Relaxed structures from a DFT study of the aqueous cleavage of the Si-N bond of Si(OH)3-NHSi(CH3)3 (a cluster model of SiCN) by HF2⁻; 3 further explicit waters

They can include metastable forms and fragments. Learned potentials proposed many of the starting structures.

The reactants' complex (3 C, 2 F, 20 H, 1 N, 6 O and 2 Si atoms, charge -1, singlet), relaxed in B3LYP-D4 in a continuum of water:
34
pbc="F F F"
C -1.97 -1.5 -0.243
Si -1.02 -0.609 1.08
C -0.291 -1.787 2.319
C -1.964 0.774 1.88
N 0.442 0.153 0.255
Si 0.296 1.625 -0.812
O 1.636 1.623 -1.73
O -1.077 1.472 -1.668
O 0.171 2.918 0.123
F 1.735 -0.328 -3.343
F 1.735 3.388 1.929
O 2.301 0.915 2.275
O 1.67 -1.927 -1.291
O -0.842 -0.343 -3.62
H -1.317 -2.196 -0.794
H -2.779 -2.089 0.221
H -2.421 -0.801 -0.963
H 0.351 -2.534 1.823
H -1.097 -2.326 2.843
H 0.313 -1.256 3.071
H -1.318 1.345 2.565
H -2.38 1.468 1.134
H -2.8 0.358 2.465
H 0.907 -0.611 -0.295
H 1.737 0.874 -2.404
H -1.079 0.805 -2.411
H 0.846 3.133 0.89
H 1.146 0.384 1.002
H 3.212 0.764 1.985
H 2.154 1.905 2.187
H 1.724 -1.397 -2.134
H 0.987 -2.595 -1.455
H 0.155 -0.41 -3.588
H -1.165 -1.197 -3.294

The products' complex (3 C, 2 F, 20 H, 1 N, 6 O and 2 Si atoms, charge -1, singlet), relaxed in B3LYP-D4 in a continuum of water:
34
pbc="F F F"
C -1.957 -0.284 -1.498
Si -1.587 -1.392 -0.056
C -3.01 -1.558 1.125
C -0.858 -3.026 -0.551
N -0.271 -0.526 0.881
Si 1.183 2.209 -1.066
O 2.354 3.335 -0.747
O 1.596 0.726 -0.693
O -0.189 2.788 -0.412
F -0.908 1.882 1.834
F 0.918 2.326 -2.674
O 3.123 0.377 1.444
O 1.429 1.922 3.11
O 1.788 -1.131 -2.592
H -1.077 -0.181 -2.153
H -2.78 -0.71 -2.095
H -2.261 0.72 -1.162
H -3.851 -2.076 0.635
H -3.365 -0.57 1.459
H -2.722 -2.143 2.013
H -0.588 -3.623 0.336
H 0.045 -2.884 -1.165
H -1.588 -3.603 -1.142
H 0.163 -1.111 1.604
H 0.559 1.916 2.639
H 0.5 -0.169 0.251
H -0.485 2.451 0.494
H -0.619 0.351 1.356
H 3.972 0.819 1.298
H 2.607 0.514 0.596
H 3.268 3.089 -0.954
H 2.029 1.39 2.544
H 0.876 -1.401 -2.774
H 1.704 -0.428 -1.887

An intermediate (3 C, 2 F, 20 H, 1 N, 6 O and 2 Si atoms, charge -1, singlet), relaxed in B3LYP-D4 in a continuum of water:
34
pbc="F F F"
C -0.442 -0.258 -2.656
Si 0.221 -1.131 -1.153
C 1.834 -2.002 -1.48
C -1.04 -2.344 -0.509
N 0.534 0.069 0.194
Si 1.091 1.929 -0.154
O -0.433 2.39 -0.6
O 2.182 1.298 -1.252
O 1.529 2 1.473
F 1.674 3.526 -0.427
F -1.728 -0.119 2.043
O -2.738 0.993 -0.043
O -0.662 1.946 3.28
O -0.158 -1.921 3.114
H -0.641 -1.012 -3.435
H -1.389 0.258 -2.436
H 0.272 0.474 -3.059
H 1.671 -2.815 -2.206
H 2.596 -1.322 -1.887
H 2.228 -2.453 -0.554
H -2 -1.852 -0.29
H -1.22 -3.12 -1.271
H -0.689 -2.843 0.408
H -0.28 0.076 0.836
H -1.218 1.819 -0.433
H 2.728 1.972 -1.68
H 1.966 2.834 1.703
H 0.403 -2.227 2.387
H -2.444 0.548 0.802
H -3.377 1.667 0.231
H 0.138 2.029 2.72
H -1.127 1.174 2.869
H 1.283 -0.327 0.772
H -0.765 -1.256 2.694
